Relaxed structures from a DFT study of these cases:
- a single Ti adatom on bare α-Al2O3(0001)
- a 2-atom Ti cluster on bare α-Al2O3(0001)
- a 3-atom Ti cluster on bare α-Al2O3(0001)
- a 4-atom Ti cluster on bare α-Al2O3(0001)
- a 5-atom Ti cluster on bare α-Al2O3(0001)
- a 6-atom Ti cluster on bare α-Al2O3(0001)

They can include metastable forms and reference structures, such as a clean host or a free molecule. Learned potentials proposed many of the starting structures, and made any amorphous part.

A slab (Al56O84Ti, net moment 2 μB), relaxed in r2SCAN+rVV10 with the first 35 atoms held:
141
Lattice="12.5758 0 0 -6.2879 10.891 0 0 0 25.3" pbc="T T F"
Al 0.001 0 2
Al 8.085 1.556 2
Al 3.594 3.112 2
Al -0.897 4.668 2
Al 7.187 6.224 2
Al 2.696 7.78 2
Al -1.796 9.336 2
O 11.002 0.59 2.137
O 1.299 1.069 2.137
O 3.871 1.453 2.137
O 6.511 2.146 2.137
O 9.383 2.625 2.137
O -0.621 3.009 2.137
O 2.019 3.702 2.137
O 4.892 4.181 2.137
O 7.464 4.565 2.137
O -2.472 5.258 2.137
O 0.401 5.737 2.137
O 2.972 6.121 2.137
O 5.612 6.814 2.137
O -4.091 7.293 2.137
O -1.519 7.677 2.137
O 1.121 8.369 2.137
O 3.994 8.848 2.137
O 6.565 9.233 2.137
O -3.37 9.925 2.137
O -0.498 10.404 2.137
O 2.074 10.789 2.137
Al 5.39 1.038 3.002
Al 0.899 2.593 3.002
Al 8.984 4.149 3.002
Al 4.492 5.705 3.002
Al 0.001 7.261 3.002
Al -4.49 8.817 3.002
Al 3.594 10.373 3.002
Al 2.696 0.517 3.284
Al 10.778 2.074 3.286
Al 6.291 3.624 3.283
Al 1.791 5.184 3.283
Al -2.691 6.743 3.285
Al 5.395 8.304 3.275
Al 0.897 9.86 3.284
O 4.282 0.069 4.279
O 6.784 0.572 4.275
O 9.592 0.939 4.281
O -0.214 1.622 4.273
O 2.297 2.115 4.278
O 5.094 2.509 4.297
O 7.87 3.176 4.283
O 10.386 3.672 4.286
O 0.611 4.046 4.283
O 3.38 4.726 4.292
O 5.896 5.232 4.28
O 8.707 5.597 4.277
O -1.102 6.282 4.287
O 1.423 6.773 4.301
O 4.191 7.147 4.281
O 6.967 7.825 4.283
O -3.086 8.335 4.284
O -0.281 8.706 4.287
O 2.472 9.408 4.269
O 4.989 9.894 4.266
O -4.775 10.266 4.266
Al -0.001 0.003 5.152
Al 8.076 1.557 5.189
Al 3.568 3.094 5.197
Al -0.895 4.661 5.189
Al 7.219 6.209 5.173
Al 2.687 7.821 5.164
Al -1.788 9.343 5.183
Al 4.494 5.694 5.491
Al 5.395 1.041 5.595
Al 0.887 2.587 5.594
Al 8.994 4.135 5.596
Al -0.001 7.251 5.598
Al -4.469 8.818 5.6
Al 3.584 10.403 5.611
O 3.799 8.73 6.42
O 6.566 9.446 6.403
O 8.347 0.116 6.451
O 11.197 0.475 6.457
O 1.117 0.966 6.465
O 3.882 1.676 6.486
O 6.681 2.043 6.488
O 9.202 2.521 6.491
O -0.616 3.209 6.491
O 2.186 3.577 6.48
O 4.709 4.163 6.541
O 7.482 4.775 6.473
O -2.301 5.146 6.493
O 0.226 5.635 6.498
O 5.733 6.686 6.491
O 8.271 7.185 6.481
O -1.513 7.876 6.489
O 1.319 8.231 6.475
O -3.174 9.82 6.451
O -0.675 10.31 6.482
O 3.097 6.278 6.609
Al 5.39 8.348 7.277
Al 2.683 0.488 7.477
Al 10.769 2.03 7.506
Al 6.316 3.62 7.516
Al 1.775 5.155 7.54
Al -2.71 6.757 7.501
Al 0.92 9.864 7.491
Al 6.291 10.879 7.727
Al 8.116 1.522 7.782
Al 3.57 3.081 7.807
Al -0.916 4.655 7.769
Al 7.197 6.231 7.772
Al 2.694 7.826 7.791
Al -1.817 9.327 7.766
Al 4.45 5.665 8.132
O 5.13 9.744 8.539
O 6.966 0.443 8.638
O 9.625 1.069 8.621
O -0.4 1.488 8.634
O 2.449 1.971 8.639
O 5.115 2.682 8.627
O 7.7 3.066 8.64
O -2.024 3.542 8.64
O 3.179 4.619 8.622
O 6.038 5.145 8.578
O -1.305 6.19 8.636
O 1.578 6.686 8.635
O 4.268 7.352 8.645
O 6.756 7.815 8.59
O -2.969 8.24 8.62
O -0.279 8.915 8.618
O 2.336 9.35 8.588
O -4.776 10.427 8.569
O -2.202 10.856 8.627
O 0.597 4.231 8.653
O 8.695 5.809 8.651
Al 5.391 1.026 8.779
Al 0.88 2.571 8.807
Al 8.985 4.146 8.796
Al -0.005 7.259 8.786
Al -4.489 8.841 9.162
Al 3.591 10.364 9.273
Ti 5.366 8.363 10.102

A slab (Al56O84Ti, net moment 2 μB), relaxed in PBEsol with the first 35 atoms held:
141
Lattice="12.5758 0 0 -6.2879 10.891 0 0 0 25.3" pbc="T T F"
Al 0.001 0 2
Al 8.085 1.556 2
Al 3.594 3.112 2
Al -0.897 4.668 2
Al 7.187 6.224 2
Al 2.696 7.78 2
Al -1.796 9.336 2
O 11.002 0.59 2.137
O 1.299 1.069 2.137
O 3.871 1.453 2.137
O 6.511 2.146 2.137
O 9.383 2.625 2.137
O -0.621 3.009 2.137
O 2.019 3.702 2.137
O 4.892 4.181 2.137
O 7.464 4.565 2.137
O -2.472 5.258 2.137
O 0.401 5.737 2.137
O 2.972 6.121 2.137
O 5.612 6.814 2.137
O -4.091 7.293 2.137
O -1.519 7.677 2.137
O 1.121 8.369 2.137
O 3.994 8.848 2.137
O 6.565 9.233 2.137
O -3.37 9.925 2.137
O -0.498 10.404 2.137
O 2.074 10.789 2.137
Al 5.39 1.038 3.002
Al 0.899 2.593 3.002
Al 8.984 4.149 3.002
Al 4.492 5.705 3.002
Al 0.001 7.261 3.002
Al -4.49 8.817 3.002
Al 3.594 10.373 3.002
Al 2.696 0.517 3.296
Al 10.777 2.074 3.299
Al 6.292 3.623 3.297
Al 1.791 5.184 3.295
Al -2.69 6.743 3.298
Al 5.395 8.304 3.288
Al 0.897 9.86 3.296
O 4.28 0.071 4.288
O 6.782 0.57 4.284
O 9.593 0.941 4.291
O -0.214 1.626 4.282
O 2.296 2.114 4.289
O 5.096 2.51 4.307
O 7.87 3.175 4.295
O 10.386 3.669 4.298
O 0.613 4.048 4.294
O 3.377 4.727 4.301
O 5.897 5.229 4.289
O 8.711 5.596 4.288
O -1.105 6.283 4.3
O 1.421 6.771 4.311
O 4.194 7.147 4.288
O 6.966 7.825 4.292
O -3.086 8.332 4.295
O -0.28 8.707 4.297
O 2.469 9.41 4.277
O 4.989 9.893 4.273
O -4.772 10.267 4.274
Al -0.001 0.004 5.161
Al 8.075 1.554 5.206
Al 3.568 3.094 5.212
Al -0.896 4.661 5.204
Al 7.221 6.207 5.186
Al 2.685 7.82 5.176
Al -1.788 9.345 5.197
Al 4.493 5.693 5.503
Al 5.396 1.042 5.609
Al 0.888 2.589 5.609
Al 8.994 4.131 5.612
Al -0.003 7.253 5.613
Al -4.467 8.818 5.613
Al 3.583 10.405 5.628
O 3.794 8.728 6.43
O 6.571 9.447 6.414
O 8.346 0.117 6.468
O 11.2 0.476 6.472
O 1.121 0.969 6.486
O 3.883 1.676 6.508
O 6.678 2.042 6.512
O 9.205 2.519 6.518
O -0.613 3.208 6.515
O 2.186 3.58 6.502
O 7.485 4.772 6.495
O -2.305 5.144 6.517
O 0.227 5.638 6.521
O 5.735 6.683 6.509
O 8.267 7.186 6.504
O -1.516 7.875 6.512
O 1.314 8.233 6.494
O -3.173 9.823 6.469
O -0.676 10.312 6.505
O 4.71 4.165 6.561
O 3.101 6.282 6.631
Al 5.386 8.349 7.282
Al 2.683 0.491 7.501
Al 10.768 2.02 7.542
Al 6.318 3.618 7.546
Al -2.713 6.757 7.53
Al 0.921 9.866 7.52
Al 1.779 5.16 7.569
Al 6.289 10.878 7.747
Al 8.123 1.513 7.818
Al 3.571 3.086 7.836
Al -0.915 4.654 7.797
Al 7.194 6.23 7.798
Al 2.698 7.836 7.818
Al -1.821 9.328 7.793
Al 4.457 5.666 8.144
O 5.129 9.728 8.539
O 6.043 5.141 8.613
O 6.736 7.816 8.63
O 2.331 9.355 8.617
O -4.779 10.438 8.603
O 6.971 0.436 8.678
O 9.632 1.057 8.661
O -0.406 1.478 8.671
O 2.456 1.968 8.673
O 5.116 2.694 8.663
O 7.693 3.058 8.678
O -2.014 3.533 8.678
O 0.6 4.244 8.692
O 3.18 4.625 8.658
O 8.693 5.819 8.69
O -1.314 6.188 8.671
O 1.593 6.684 8.67
O 4.284 7.363 8.676
O -2.971 8.237 8.659
O -0.282 8.924 8.652
O -2.215 10.853 8.663
Al 5.39 1.026 8.76
Al 0.879 2.573 8.794
Al 8.987 4.145 8.781
Al -0.001 7.259 8.771
Al -4.5 8.845 9.185
Al 3.594 10.349 9.367
Ti 5.329 8.41 10.094

A slab (Al56O84Ti, net moment 2 μB), relaxed in rev-vdW-DF2 with the first 35 atoms held:
141
Lattice="12.5758 0 0 -6.2879 10.891 0 0 0 25.3" pbc="T T F"
Al 0.001 0 2
Al 8.085 1.556 2
Al 3.594 3.112 2
Al -0.897 4.668 2
Al 7.187 6.224 2
Al 2.696 7.78 2
Al -1.796 9.336 2
O 11.002 0.59 2.137
O 1.299 1.069 2.137
O 3.871 1.453 2.137
O 6.511 2.146 2.137
O 9.383 2.625 2.137
O -0.621 3.009 2.137
O 2.019 3.702 2.137
O 4.892 4.181 2.137
O 7.464 4.565 2.137
O -2.472 5.258 2.137
O 0.401 5.737 2.137
O 2.972 6.121 2.137
O 5.612 6.814 2.137
O -4.091 7.293 2.137
O -1.519 7.677 2.137
O 1.121 8.369 2.137
O 3.994 8.848 2.137
O 6.565 9.233 2.137
O -3.37 9.925 2.137
O -0.498 10.404 2.137
O 2.074 10.789 2.137
Al 5.39 1.038 3.002
Al 0.899 2.593 3.002
Al 8.984 4.149 3.002
Al 4.492 5.705 3.002
Al 0.001 7.261 3.002
Al -4.49 8.817 3.002
Al 3.594 10.373 3.002
Al 2.697 0.517 3.303
Al 10.777 2.074 3.306
Al 6.291 3.623 3.305
Al 1.791 5.184 3.303
Al -2.69 6.742 3.305
Al 5.395 8.304 3.296
Al 0.896 9.86 3.303
O 4.279 0.069 4.298
O 6.784 0.569 4.294
O 9.593 0.941 4.301
O -0.216 1.624 4.292
O 2.297 2.113 4.297
O 5.096 2.51 4.318
O 7.868 3.177 4.304
O 10.387 3.67 4.306
O 0.613 4.048 4.304
O 3.376 4.727 4.313
O 5.896 5.228 4.3
O 8.709 5.599 4.297
O -1.105 6.282 4.307
O 1.423 6.77 4.322
O 4.194 7.149 4.301
O 6.965 7.825 4.302
O -3.085 8.332 4.304
O -0.279 8.708 4.305
O 2.47 9.41 4.286
O 4.99 9.892 4.285
O -4.771 10.267 4.284
Al 0.001 0.004 5.173
Al 8.076 1.557 5.215
Al 3.568 3.094 5.222
Al -0.896 4.661 5.214
Al 7.219 6.208 5.198
Al 2.685 7.82 5.188
Al -1.786 9.343 5.208
Al 4.493 5.693 5.527
Al 5.396 1.041 5.63
Al 0.886 2.588 5.628
Al 8.994 4.134 5.631
Al -0.002 7.251 5.632
Al -4.466 8.818 5.627
Al 3.582 10.404 5.641
O 6.571 9.445 6.435
O 8.344 0.114 6.486
O 11.198 0.477 6.493
O 1.121 0.965 6.502
O 3.879 1.674 6.525
O 6.682 2.045 6.526
O 9.205 2.519 6.532
O -0.62 3.207 6.532
O 2.187 3.582 6.518
O 7.48 4.774 6.511
O -2.302 5.151 6.533
O 0.229 5.633 6.537
O 5.738 6.689 6.529
O 8.272 7.188 6.524
O -1.517 7.875 6.526
O 1.316 8.234 6.511
O 3.798 8.729 6.45
O -3.175 9.823 6.49
O -0.672 10.307 6.521
O 4.712 4.159 6.582
O 3.095 6.28 6.654
Al 5.388 8.351 7.307
Al 2.682 0.49 7.519
Al -2.708 6.757 7.546
Al 0.92 9.864 7.537
Al 10.767 2.026 7.556
Al 6.319 3.617 7.559
Al 1.774 5.157 7.583
Al 8.121 1.516 7.835
Al -0.917 4.654 7.817
Al 7.196 6.234 7.82
Al 2.693 7.835 7.838
Al -1.816 9.327 7.813
Al 6.29 10.879 7.772
Al 3.569 3.08 7.852
Al 4.452 5.665 8.21
O 6.045 5.142 8.643
O 2.331 9.355 8.646
O 5.125 9.734 8.575
O -4.778 10.433 8.63
O 6.966 0.441 8.703
O 9.629 1.064 8.687
O -0.403 1.483 8.699
O 2.452 1.969 8.703
O 5.114 2.688 8.691
O 7.696 3.061 8.705
O -2.02 3.539 8.707
O 0.596 4.237 8.719
O 3.174 4.616 8.688
O 8.694 5.816 8.718
O -1.307 6.188 8.7
O 1.587 6.686 8.699
O 4.277 7.363 8.709
O 6.744 7.819 8.664
O -2.967 8.238 8.683
O -0.281 8.919 8.684
O -2.209 10.853 8.692
Al 5.389 1.027 8.866
Al 0.88 2.572 8.892
Al 8.984 4.146 8.883
Al -0.001 7.26 8.875
Al -4.489 8.845 9.23
Al 3.588 10.357 9.39
Ti 5.334 8.409 10.15

A slab (Al56O84Ti2, net moment 4 μB), relaxed in r2SCAN+rVV10 with the first 35 atoms held:
142
Lattice="12.5758 0 0 -6.2879 10.891 0 0 0 25.3" pbc="T T F"
Al 0.001 0 2
Al 8.085 1.556 2
Al 3.594 3.112 2
Al -0.897 4.668 2
Al 7.187 6.224 2
Al 2.696 7.78 2
Al -1.796 9.336 2
O 11.002 0.59 2.137
O 1.299 1.069 2.137
O 3.871 1.453 2.137
O 6.511 2.146 2.137
O 9.383 2.625 2.137
O -0.621 3.009 2.137
O 2.019 3.702 2.137
O 4.892 4.181 2.137
O 7.464 4.565 2.137
O -2.472 5.258 2.137
O 0.401 5.737 2.137
O 2.972 6.121 2.137
O 5.612 6.814 2.137
O -4.091 7.293 2.137
O -1.519 7.677 2.137
O 1.121 8.369 2.137
O 3.994 8.848 2.137
O 6.565 9.233 2.137
O -3.37 9.925 2.137
O -0.498 10.404 2.137
O 2.074 10.789 2.137
Al 5.39 1.038 3.002
Al 0.899 2.593 3.002
Al 8.984 4.149 3.002
Al 4.492 5.705 3.002
Al 0.001 7.261 3.002
Al -4.49 8.817 3.002
Al 3.594 10.373 3.002
Al 2.695 0.518 3.291
Al 10.782 2.066 3.282
Al 6.282 3.632 3.287
Al 1.805 5.189 3.275
Al -2.695 6.752 3.277
Al 5.392 8.3 3.287
Al 0.895 9.85 3.286
O 4.275 0.058 4.294
O 6.781 0.548 4.284
O 9.583 0.961 4.312
O -0.217 1.619 4.283
O 2.303 2.114 4.282
O 5.109 2.484 4.283
O 7.879 3.161 4.302
O 10.377 3.672 4.271
O 0.621 4.04 4.255
O 3.391 4.73 4.272
O 5.913 5.221 4.297
O 8.688 5.597 4.284
O -1.128 6.283 4.266
O 1.401 6.793 4.267
O 4.216 7.162 4.273
O 6.974 7.848 4.275
O -3.092 8.339 4.279
O -0.294 8.712 4.289
O 2.482 9.415 4.28
O 4.992 9.911 4.286
O -4.778 10.266 4.279
Al -0.878 4.659 5.087
Al 8.038 1.527 5.192
Al 3.605 3.112 5.173
Al 7.189 6.256 5.195
Al 2.704 7.792 5.158
Al -1.812 9.329 5.2
Al -6.279 10.888 5.191
Al 8.976 4.157 5.512
Al 5.372 1.019 5.608
Al 0.906 2.565 5.612
Al 4.52 5.701 5.61
Al -0.004 7.297 5.604
Al -4.491 8.827 5.596
Al 3.602 10.389 5.602
O -0.616 3.235 6.443
O 2.196 3.61 6.44
O 0.215 5.627 6.384
O 2.98 6.343 6.415
O 8.386 0.138 6.505
O 11.177 0.501 6.5
O 1.116 0.948 6.461
O 3.868 1.658 6.49
O 6.681 2.017 6.486
O 4.689 4.071 6.488
O 7.521 4.731 6.538
O -2.331 5.136 6.482
O 5.821 6.698 6.463
O 8.3 7.204 6.478
O -1.528 7.871 6.475
O 1.319 8.259 6.469
O 3.817 8.762 6.473
O 6.575 9.44 6.488
O -3.199 9.804 6.503
O -0.678 10.288 6.504
O 9.235 2.675 6.633
Al 1.81 5.217 7.266
Al 2.68 0.535 7.509
Al 10.852 2.072 7.541
Al 6.236 3.623 7.538
Al -2.701 6.758 7.496
Al 5.394 8.289 7.485
Al 0.884 9.8 7.527
Al -0.868 4.689 7.577
Al 2.706 7.767 7.738
Al 0.021 0.033 7.785
Al 8.062 1.534 7.818
Al 3.545 3.113 7.766
Al 7.165 6.218 7.806
Al -1.767 9.301 7.797
Al 8.96 4.098 8.183
O -0.338 1.579 8.631
O 2.405 2.039 8.608
O 7.655 3.072 8.63
O 0.613 4.27 8.587
O 3.151 4.691 8.618
O 6.003 5.127 8.621
O 8.73 5.764 8.579
O -1.231 6.145 8.603
O 1.55 6.617 8.562
O 4.218 7.325 8.575
O 6.791 7.75 8.647
O -0.258 8.817 8.644
O 2.311 9.284 8.635
O 5.179 9.793 8.629
O -4.762 10.475 8.649
O -2.197 10.842 8.644
O 6.942 0.416 8.658
O 9.622 1.148 8.653
O 5.06 2.688 8.653
O -1.971 3.657 8.669
O -2.908 8.204 8.658
Al 5.372 1.033 8.82
Al -4.482 8.816 8.776
Al 3.602 10.369 8.786
Al 4.495 5.732 9.178
Al 0.91 2.597 9.327
Al 0.016 7.227 9.313
Ti 1.751 5.206 10.124
Ti -0.83 4.73 10.204

A slab (Al56O84Ti2, net moment 2 μB), relaxed in r2SCAN+rVV10 with the first 35 atoms held:
142
Lattice="12.5758 0 0 -6.2879 10.891 0 0 0 25.3" pbc="T T F"
Al 0.001 0 2
Al 8.085 1.556 2
Al 3.594 3.112 2
Al -0.897 4.668 2
Al 7.187 6.224 2
Al 2.696 7.78 2
Al -1.796 9.336 2
O 11.002 0.59 2.137
O 1.299 1.069 2.137
O 3.871 1.453 2.137
O 6.511 2.146 2.137
O 9.383 2.625 2.137
O -0.621 3.009 2.137
O 2.019 3.702 2.137
O 4.892 4.181 2.137
O 7.464 4.565 2.137
O -2.472 5.258 2.137
O 0.401 5.737 2.137
O 2.972 6.121 2.137
O 5.612 6.814 2.137
O -4.091 7.293 2.137
O -1.519 7.677 2.137
O 1.121 8.369 2.137
O 3.994 8.848 2.137
O 6.565 9.233 2.137
O -3.37 9.925 2.137
O -0.498 10.404 2.137
O 2.074 10.789 2.137
Al 5.39 1.038 3.002
Al 0.899 2.593 3.002
Al 8.984 4.149 3.002
Al 4.492 5.705 3.002
Al 0.001 7.261 3.002
Al -4.49 8.817 3.002
Al 3.594 10.373 3.002
Al 2.697 0.523 3.285
Al 10.783 2.078 3.283
Al 6.286 3.631 3.288
Al 1.797 5.179 3.286
Al -2.698 6.74 3.285
Al 5.396 8.293 3.285
Al 0.895 9.86 3.277
O 4.276 0.071 4.266
O 6.806 0.558 4.277
O 9.59 0.928 4.274
O -0.226 1.606 4.296
O 2.286 2.124 4.274
O 5.103 2.496 4.279
O 7.87 3.183 4.27
O 10.381 3.668 4.274
O 0.598 4.053 4.29
O 3.377 4.739 4.283
O 5.89 5.237 4.283
O 8.696 5.602 4.28
O -1.112 6.281 4.288
O 1.4 6.783 4.282
O 4.207 7.176 4.298
O 6.981 7.839 4.281
O -3.067 8.33 4.295
O -0.291 8.702 4.278
O 2.484 9.38 4.29
O 4.997 9.896 4.289
O -4.767 10.262 4.277
Al 8.08 1.583 5.171
Al 3.584 3.116 5.187
Al -0.922 4.652 5.192
Al 7.191 6.221 5.185
Al 2.692 7.755 5.192
Al -1.795 9.368 5.17
Al -6.257 10.876 5.191
Al -0.005 7.245 5.522
Al 3.6 10.377 5.502
Al 5.38 1.063 5.62
Al 0.897 2.595 5.602
Al 8.97 4.152 5.6
Al 4.505 5.701 5.604
Al -4.474 8.803 5.6
O 3.849 1.681 6.437
O -0.684 10.287 6.41
O 8.414 0.066 6.475
O 11.114 0.438 6.532
O 1.103 0.962 6.478
O 6.716 2.031 6.452
O 9.194 2.527 6.46
O -0.623 3.222 6.483
O 2.186 3.604 6.477
O 4.71 4.085 6.485
O 7.461 4.771 6.482
O -2.301 5.136 6.474
O 0.217 5.688 6.521
O 2.995 6.359 6.478
O 5.792 6.714 6.489
O 8.316 7.184 6.485
O 1.264 8.243 6.489
O 6.591 9.436 6.468
O -3.169 9.796 6.463
O -1.413 7.842 6.585
O 3.788 8.838 6.574
Al 0.861 9.886 7.342
Al 2.733 0.533 7.487
Al 10.758 2.086 7.506
Al 6.268 3.593 7.513
Al 1.812 5.17 7.506
Al -2.71 6.722 7.52
Al 5.436 8.288 7.525
Al 8.056 1.575 7.767
Al 3.626 3.078 7.781
Al -0.917 4.649 7.791
Al 7.186 6.201 7.766
Al 2.696 7.764 7.818
Al -1.8 9.399 7.792
Al -6.248 10.884 7.792
Al 3.638 10.366 8.196
Al -0.05 7.25 8.279
O 6.898 0.434 8.528
O 4.131 0.04 8.557
O 9.581 1.111 8.575
O -0.396 1.528 8.614
O 2.462 2.006 8.625
O 5.13 2.629 8.611
O 7.684 3.08 8.64
O -2.039 3.548 8.647
O 0.617 4.241 8.625
O 3.202 4.625 8.631
O 6.065 5.105 8.639
O 8.695 5.792 8.648
O -1.321 6.172 8.623
O 1.538 6.68 8.595
O 4.224 7.345 8.644
O 6.821 7.734 8.643
O -2.901 8.24 8.627
O -0.234 8.945 8.626
O 2.283 9.35 8.637
O 5.191 9.77 8.604
O -4.734 10.465 8.631
Al 0.897 2.592 8.823
Al 4.496 5.687 8.837
Al 8.972 4.142 8.864
Al -4.47 8.813 8.851
Al 5.359 1.038 9.35
Ti 0.872 10.086 10.206
Ti -0.126 10.874 11.836

A slab (Al56O84Ti2, net moment 2 μB), relaxed in PBEsol with the first 35 atoms held:
142
Lattice="12.5758 0 0 -6.2879 10.891 0 0 0 25.3" pbc="T T F"
Al 0.001 0 2
Al 8.085 1.556 2
Al 3.594 3.112 2
Al -0.897 4.668 2
Al 7.187 6.224 2
Al 2.696 7.78 2
Al -1.796 9.336 2
O 11.002 0.59 2.137
O 1.299 1.069 2.137
O 3.871 1.453 2.137
O 6.511 2.146 2.137
O 9.383 2.625 2.137
O -0.621 3.009 2.137
O 2.019 3.702 2.137
O 4.892 4.181 2.137
O 7.464 4.565 2.137
O -2.472 5.258 2.137
O 0.401 5.737 2.137
O 2.972 6.121 2.137
O 5.612 6.814 2.137
O -4.091 7.293 2.137
O -1.519 7.677 2.137
O 1.121 8.369 2.137
O 3.994 8.848 2.137
O 6.565 9.233 2.137
O -3.37 9.925 2.137
O -0.498 10.404 2.137
O 2.074 10.789 2.137
Al 5.39 1.038 3.002
Al 0.899 2.593 3.002
Al 8.984 4.149 3.002
Al 4.492 5.705 3.002
Al 0.001 7.261 3.002
Al -4.49 8.817 3.002
Al 3.594 10.373 3.002
Al 2.695 0.517 3.301
Al 10.782 2.066 3.294
Al 6.283 3.633 3.3
Al 1.806 5.189 3.285
Al -2.695 6.751 3.289
Al 5.392 8.299 3.299
Al 0.896 9.851 3.297
O 4.273 0.058 4.303
O 6.782 0.547 4.295
O 9.586 0.962 4.322
O -0.219 1.617 4.291
O 2.303 2.108 4.287
O 5.111 2.482 4.291
O 7.876 3.164 4.313
O 10.373 3.671 4.283
O 0.624 4.04 4.261
O 3.388 4.733 4.28
O 5.91 5.221 4.304
O 8.69 5.6 4.297
O -1.129 6.286 4.276
O 1.398 6.792 4.276
O 4.217 7.163 4.282
O 6.974 7.85 4.284
O -3.091 8.337 4.289
O -0.292 8.713 4.299
O 2.48 9.418 4.29
O 4.992 9.908 4.295
O -4.775 10.265 4.289
Al -0.876 4.659 5.095
Al 8.041 1.532 5.207
Al 3.604 3.111 5.18
Al 7.186 6.254 5.214
Al 2.703 7.793 5.166
Al -1.811 9.329 5.209
Al -6.278 10.885 5.204
Al 8.97 4.161 5.538
Al 5.374 1.023 5.62
Al 0.904 2.558 5.618
Al 4.521 5.7 5.629
Al -0.002 7.297 5.617
Al -4.493 8.825 5.606
Al 3.604 10.389 5.613
O -0.617 3.233 6.449
O 2.198 3.598 6.437
O 0.214 5.631 6.404
O 2.972 6.347 6.428
O 8.389 0.136 6.525
O 11.176 0.499 6.521
O 1.117 0.945 6.475
O 3.869 1.653 6.51
O 6.681 2.02 6.51
O 4.689 4.066 6.498
O -2.328 5.147 6.509
O 5.82 6.702 6.478
O 8.302 7.211 6.504
O -1.525 7.866 6.5
O 1.319 8.259 6.489
O 3.819 8.764 6.493
O 6.577 9.435 6.511
O -3.202 9.799 6.527
O -0.677 10.289 6.519
O 7.508 4.74 6.554
O 9.235 2.675 6.655
Al 1.819 5.198 7.267
Al 2.679 0.538 7.534
Al -2.709 6.756 7.516
Al 5.393 8.278 7.52
Al 0.89 9.809 7.542
Al 10.855 2.076 7.572
Al 6.232 3.637 7.574
Al -0.871 4.678 7.596
Al 0.023 0.025 7.808
Al 8.064 1.546 7.844
Al 3.546 3.118 7.784
Al 7.149 6.206 7.844
Al 2.718 7.769 7.755
Al -1.77 9.305 7.813
Al 8.985 4.096 8.252
O 2.41 2.039 8.64
O 0.641 4.275 8.573
O 3.129 4.691 8.614
O 8.732 5.77 8.613
O 1.546 6.633 8.614
O 4.217 7.319 8.604
O 6.953 0.416 8.688
O 9.624 1.161 8.687
O -0.336 1.571 8.661
O 5.058 2.7 8.688
O 7.652 3.082 8.671
O -1.935 3.648 8.703
O 5.976 5.129 8.663
O -1.205 6.122 8.692
O 6.786 7.745 8.684
O -2.887 8.19 8.694
Al -4.473 8.81 8.73
O -0.259 8.847 8.671
O 2.302 9.278 8.665
O 5.186 9.784 8.662
O -4.756 10.48 8.681
O -2.207 10.84 8.673
Al 5.373 1.036 8.796
Al 3.602 10.371 8.762
Al 0.909 2.598 9.349
Al 4.457 5.726 9.28
Al 0.013 7.278 9.363
Ti 1.721 5.302 10.098
Ti -0.623 4.82 10.216
